Relaxed structures: P-3m1 TiTe2(0001) on I-42d CuInS2(101)

8 cells of TiTe2(0001) on 3 of CuInS2(101), with [1-100] along [11-1]; the film is strained by +3.5% and −0.4% in the plane and −1.4% along its normal. The learned potential PET-MAD placed the film on the substrate, for up to three pairs of terminations. DFT then relaxed up to 6 Å on each side of the interface, with the rest of the substrate held and the rest of the film rigid, and the same atoms of each slab alone.

The interface (30 Cu, 30 In, 60 S, 32 Te and 16 Ti atoms), relaxed in r2SCAN+rVV10:
168
Lattice="-2.7485 6.1944 0 -13.7427 -6.1944 0 0 0 50.4" pbc="T T F"
S -12.39 -0.529 7.161
S -6.893 -0.529 7.161
S -1.396 -0.528 7.161
S -14.881 -2.906 8.362
S -9.383 -2.906 8.362
In -13.353 1.217 8.446
In -7.856 1.217 8.446
In -2.358 1.217 8.446
S -6.635 3.288 8.362
In -10.977 -1.175 9.026
In -5.48 -1.175 9.026
In -2.731 5.019 9.026
S -12.477 -5.368 9.943
S -9.729 0.827 9.943
S -4.232 0.827 9.943
Cu -13.845 -3.522 10.301
Cu -8.348 -3.522 10.301
Cu -5.6 2.672 10.301
S -12.506 -1.733 10.945
S -7.009 -1.733 10.945
S -4.26 4.461 10.945
Cu -13.725 0.115 11.547
Cu -8.227 0.115 11.547
Cu -2.73 0.115 11.547
S -9.634 -4.272 12.057
S -6.885 1.922 12.057
S -1.388 1.922 12.057
In -10.994 -2.343 12.805
In -5.497 -2.343 12.805
In -2.749 3.852 12.805
S -14.957 -0.489 13.421
S -9.46 -0.489 13.421
S -3.963 -0.489 13.421
In -13.743 -4.83 14.037
In -10.994 1.364 14.037
In -5.497 1.364 14.037
S -12.368 -2.906 14.795
S -6.871 -2.906 14.795
S -4.123 3.289 14.795
Cu -13.743 -1.123 15.268
Cu -8.246 -1.123 15.268
Cu -2.748 -1.123 15.268
S -12.528 0.73 15.884
S -7.031 0.73 15.884
S -1.534 0.73 15.884
Cu -10.994 -3.611 16.5
Cu -8.246 2.584 16.5
Cu -2.749 2.584 16.5
S -15.117 -1.828 16.973
S -9.62 -1.828 16.973
S -4.123 -1.828 16.973
In -13.743 -6.098 17.731
In -10.994 0.097 17.731
In -5.497 0.096 17.731
S -12.209 -4.244 18.347
S -9.46 1.95 18.347
S -3.963 1.95 18.347
In -13.743 -2.391 18.963
In -8.246 -2.391 18.963
In -5.497 3.803 18.963
S -12.368 -0.467 19.722
S -6.871 -0.467 19.722
S -1.374 -0.467 19.722
Cu -10.994 -4.878 20.195
Cu -8.246 1.316 20.195
Cu -2.749 1.316 20.195
S -9.78 -3.025 20.81
S -7.031 3.17 20.81
S -1.534 3.17 20.81
Cu -10.994 -1.171 21.426
Cu -5.497 -1.171 21.426
Cu -2.749 5.023 21.426
S -15.117 0.611 21.899
S -9.62 0.611 21.899
S -4.123 0.611 21.899
In -13.743 -3.659 22.658
In -8.246 -3.659 22.658
In -5.497 2.536 22.658
S -12.209 -1.805 23.273
S -6.712 -1.805 23.273
S -3.963 4.389 23.273
In -13.743 0.048 23.889
In -8.246 0.048 23.889
In -2.749 0.048 23.889
S -9.62 -4.222 24.648
S -6.871 1.973 24.648
S -1.374 1.973 24.648
Cu -10.994 -2.439 25.121
Cu -5.497 -2.439 25.121
Cu -2.749 3.755 25.121
S -15.277 -0.586 25.737
S -9.78 -0.586 25.737
S -4.282 -0.586 25.737
Cu -13.715 -4.906 26.326
Cu -10.962 1.295 26.335
Cu -5.517 1.249 26.358
S -12.38 -3.112 26.822
S -4.126 3.027 26.788
S -9.601 3.078 26.838
In -13.765 -1.222 27.614
In -8.278 -1.244 27.602
In -5.506 4.918 27.573
S -1.235 0.597 28.117
S -12.295 0.714 28.113
S -6.783 0.657 28.183
In -2.794 2.433 28.801
In -11.099 -3.675 28.886
In -8.3 2.516 28.908
S -15.123 -1.87 29.634
S -4.101 -1.752 29.638
S -9.738 -1.671 29.596
Cu -16.18 0.132 29.611
Cu -5.168 0.227 29.608
Cu -10.731 0.331 29.613
S -4.049 1.75 30.738
S -9.755 1.944 30.746
S -12.298 -4.582 30.772
Cu -14.057 -3.305 30.945
Cu -5.322 3.514 30.927
Cu -8.281 -2.491 31.064
Te -1.431 1.979 33.343
Te -8.346 -1.253 33.388
Te -7.983 2.655 33.449
Te -4.611 4.251 33.378
Te -11.788 -2.676 33.503
Te -14.863 -0.397 33.472
Te -4.953 0.313 33.465
Te -11.488 1.105 33.486
Ti -13.034 -4.533 35.129
Ti -6.144 -1.536 35.124
Ti -2.744 0.117 35.052
Ti -9.277 0.844 35.104
Ti -5.832 2.373 35.122
Ti -2.401 3.979 35.075
Ti -9.62 -3.034 35.152
Ti -12.723 -0.684 35.199
Te -0.577 -0.18 36.736
Te -3.623 2.145 36.743
Te -10.879 -4.818 36.832
Te -7.407 -3.316 36.791
Te -13.988 -2.517 36.806
Te -3.945 -1.728 36.761
Te -10.488 -0.961 36.809
Te -7.073 0.549 36.763
Te -11.751 -2.801 40.009
Te -8.315 -1.252 40.009
Te -14.843 -0.478 40.009
Te -4.88 0.296 40.009
Te -11.407 1.07 40.009
Te -1.444 1.845 40.009
Te -7.972 2.619 40.009
Te -4.536 4.168 40.009
Ti -13.002 -4.61 41.69
Ti -9.566 -3.062 41.69
Ti -6.131 -1.513 41.69
Ti -12.658 -0.739 41.69
Ti -2.695 0.035 41.69
Ti -9.223 0.81 41.69
Ti -5.787 2.358 41.69
Ti -2.351 3.907 41.69
Te -13.91 -2.572 43.376
Te -10.474 -1.023 43.376
Te -7.038 0.525 43.376
Te -13.566 1.3 43.376
Te -3.603 2.074 43.376
Te -10.13 2.848 43.376
Te -6.695 4.397 43.376
Te -3.259 5.946 43.376

The strained slab of P-3m1 TiTe2(0001) alone (32 Te and 16 Ti atoms), relaxed in r2SCAN+rVV10:
48
Lattice="-2.7485 6.1944 0 -13.7427 -6.1944 0 0 0 23.04" pbc="T T F"
Te -11.814 -2.731 6.552
Te -8.377 -1.183 6.552
Te -14.907 -0.408 6.552
Te -4.942 0.365 6.552
Te -11.471 1.14 6.551
Te -1.507 1.915 6.552
Te -8.034 2.688 6.552
Te -4.599 4.237 6.552
Ti -13.063 -4.553 8.234
Ti -9.627 -3.006 8.234
Ti -6.191 -1.457 8.234
Ti -12.719 -0.681 8.234
Ti -2.756 0.091 8.234
Ti -9.283 0.866 8.233
Ti -5.847 2.415 8.233
Ti -2.41 3.963 8.233
Te -10.875 -4.829 9.896
Te -7.439 -3.282 9.895
Te -13.967 -2.506 9.896
Te -4.003 -1.733 9.896
Te -10.532 -0.958 9.896
Te -0.568 -0.183 9.896
Te -7.096 0.59 9.895
Te -3.66 2.139 9.896
Te -11.757 -2.8 13.065
Te -8.321 -1.251 13.065
Te -14.849 -0.477 13.065
Te -4.886 0.297 13.065
Te -11.414 1.071 13.065
Te -1.45 1.846 13.065
Te -7.978 2.62 13.065
Te -4.542 4.169 13.065
Ti -13.008 -4.609 14.746
Ti -9.572 -3.061 14.746
Ti -6.137 -1.512 14.746
Ti -12.664 -0.738 14.746
Ti -2.701 0.037 14.746
Ti -9.229 0.811 14.746
Ti -5.793 2.359 14.746
Ti -2.357 3.908 14.746
Te -13.916 -2.571 16.432
Te -10.48 -1.022 16.432
Te -7.044 0.526 16.432
Te -13.572 1.301 16.432
Te -3.609 2.075 16.432
Te -10.137 2.849 16.432
Te -6.701 4.398 16.432
Te -3.265 5.947 16.432

The interface (30 Cu, 30 In, 60 S, 32 Te and 16 Ti atoms), relaxed in r2SCAN+rVV10:
168
Lattice="-2.7485 6.1944 0 -13.7427 -6.1944 0 0 0 50.4" pbc="T T F"
S -12.278 -4.136 7.128
S -9.529 2.058 7.128
S -4.032 2.058 7.128
Cu -13.749 -5.532 7.765
Cu -11 0.662 7.765
Cu -5.503 0.662 7.765
Cu -13.433 -2.775 8.416
Cu -7.936 -2.775 8.416
Cu -5.187 3.42 8.416
S -12.501 -0.626 8.595
S -7.004 -0.626 8.595
S -1.507 -0.626 8.595
In -11.098 -4.754 9.176
In -8.35 1.441 9.176
In -2.853 1.441 9.176
S -15.016 -2.957 9.959
S -9.519 -2.957 9.959
S -6.77 3.237 9.959
In -10.993 -1.04 10.544
In -5.496 -1.04 10.544
In -2.747 5.154 10.544
S -12.349 -5.336 11.283
S -9.6 0.859 11.283
S -4.103 0.859 11.283
Cu -13.73 -3.565 11.766
Cu -8.233 -3.566 11.766
Cu -5.484 2.629 11.766
S -12.528 -1.709 12.378
S -7.031 -1.709 12.378
S -4.282 4.486 12.378
Cu -13.743 0.145 12.993
Cu -8.246 0.145 12.993
Cu -2.749 0.145 12.993
S -9.62 -4.267 13.466
S -6.871 1.927 13.466
S -1.374 1.927 13.466
In -10.994 -2.343 14.225
In -5.497 -2.343 14.225
In -2.749 3.852 14.225
S -14.957 -0.489 14.841
S -9.46 -0.489 14.841
S -3.963 -0.489 14.841
In -13.743 -4.83 15.457
In -10.994 1.364 15.457
In -5.497 1.364 15.457
S -12.368 -2.906 16.215
S -6.871 -2.906 16.215
S -4.123 3.289 16.215
Cu -13.743 -1.123 16.688
Cu -8.246 -1.123 16.688
Cu -2.748 -1.123 16.688
S -12.528 0.73 17.304
S -7.031 0.73 17.304
S -1.534 0.73 17.304
Cu -10.994 -3.611 17.92
Cu -8.246 2.584 17.92
Cu -2.749 2.584 17.92
S -15.117 -1.828 18.392
S -9.62 -1.828 18.392
S -4.123 -1.828 18.392
In -13.743 -6.098 19.151
In -10.994 0.097 19.151
In -5.497 0.096 19.151
S -12.209 -4.244 19.767
S -9.46 1.95 19.767
S -3.963 1.95 19.767
In -13.743 -2.391 20.383
In -8.246 -2.391 20.383
In -5.497 3.803 20.383
S -12.368 -0.467 21.142
S -6.871 -0.467 21.142
S -1.374 -0.467 21.142
Cu -10.994 -4.878 21.614
Cu -8.246 1.316 21.614
Cu -2.749 1.316 21.614
S -9.78 -3.025 22.23
S -7.031 3.17 22.23
S -1.534 3.17 22.23
Cu -10.994 -1.171 22.846
Cu -5.497 -1.171 22.846
Cu -2.749 5.023 22.846
S -15.117 0.611 23.319
S -9.62 0.611 23.319
S -4.123 0.611 23.319
In -13.743 -3.659 24.077
In -8.246 -3.659 24.077
In -5.497 2.536 24.077
S -12.209 -1.805 24.693
S -6.712 -1.805 24.693
S -3.963 4.389 24.693
In -13.743 0.048 25.309
In -8.246 0.048 25.309
In -2.749 0.048 25.309
S -9.62 -4.221 26.06
S -6.886 1.982 26.072
S -1.397 1.966 26.057
Cu -10.98 -2.412 26.547
Cu -5.522 -2.426 26.582
Cu -2.81 3.723 26.593
S -15.259 -0.637 27.127
S -4.289 -0.56 27.143
S -9.784 -0.547 27.131
Cu -13.865 -5.095 27.774
Cu -5.609 1.222 27.844
Cu -11.038 1.291 27.826
S -12.48 -3.257 28.078
S -6.951 -3.075 28.257
S -4.176 2.998 28.292
In -13.663 -1.241 28.96
In -2.734 -1.183 29.011
In -8.233 -1.046 29.037
In -10.546 -3.678 29.475
S -12.068 0.469 29.704
S -1.12 0.538 29.729
S -6.777 0.78 29.769
In -2.448 2.538 30.015
In -8.194 2.729 30.208
S -9.715 -1.879 30.775
S -15.083 -1.719 30.847
S -4.364 -1.402 30.78
Te -8.825 3.101 33.443
Te -12.577 -2.231 33.511
Te -15.68 0.111 33.546
Te -5.685 0.832 33.476
Te -12.265 1.642 33.524
Te -2.303 2.371 33.501
Te -5.317 4.705 33.528
Te -9.158 -0.656 33.594
Ti -6.574 2.868 35.146
Ti -13.824 -4.044 35.191
Ti -10.405 -2.51 35.213
Ti -6.953 -0.953 35.157
Ti -13.501 -0.186 35.198
Ti -3.518 0.521 35.189
Ti -10.099 1.353 35.228
Ti -3.167 4.46 35.214
Te -4.781 -1.297 36.819
Te -7.849 1.081 36.831
Te -4.418 2.598 36.839
Te -11.654 -4.332 36.875
Te -8.193 -2.773 36.854
Te -14.74 -2.021 36.869
Te -11.321 -0.467 36.883
Te -1.341 0.311 36.859
Te -12.543 -2.313 40.079
Te -9.107 -0.765 40.079
Te -15.635 0.01 40.079
Te -5.671 0.784 40.079
Te -12.199 1.558 40.079
Te -2.236 2.333 40.079
Te -8.763 3.107 40.079
Te -5.328 4.655 40.079
Ti -13.794 -4.122 41.76
Ti -10.358 -2.574 41.76
Ti -6.922 -1.025 41.76
Ti -13.45 -0.251 41.76
Ti -3.486 0.523 41.76
Ti -10.014 1.297 41.76
Ti -6.579 2.846 41.76
Ti -3.143 4.395 41.76
Te -11.609 -4.407 43.446
Te -8.174 -2.858 43.446
Te -14.701 -2.084 43.446
Te -4.738 -1.31 43.446
Te -11.266 -0.535 43.446
Te -1.302 0.239 43.446
Te -7.83 1.013 43.446
Te -4.394 2.562 43.446
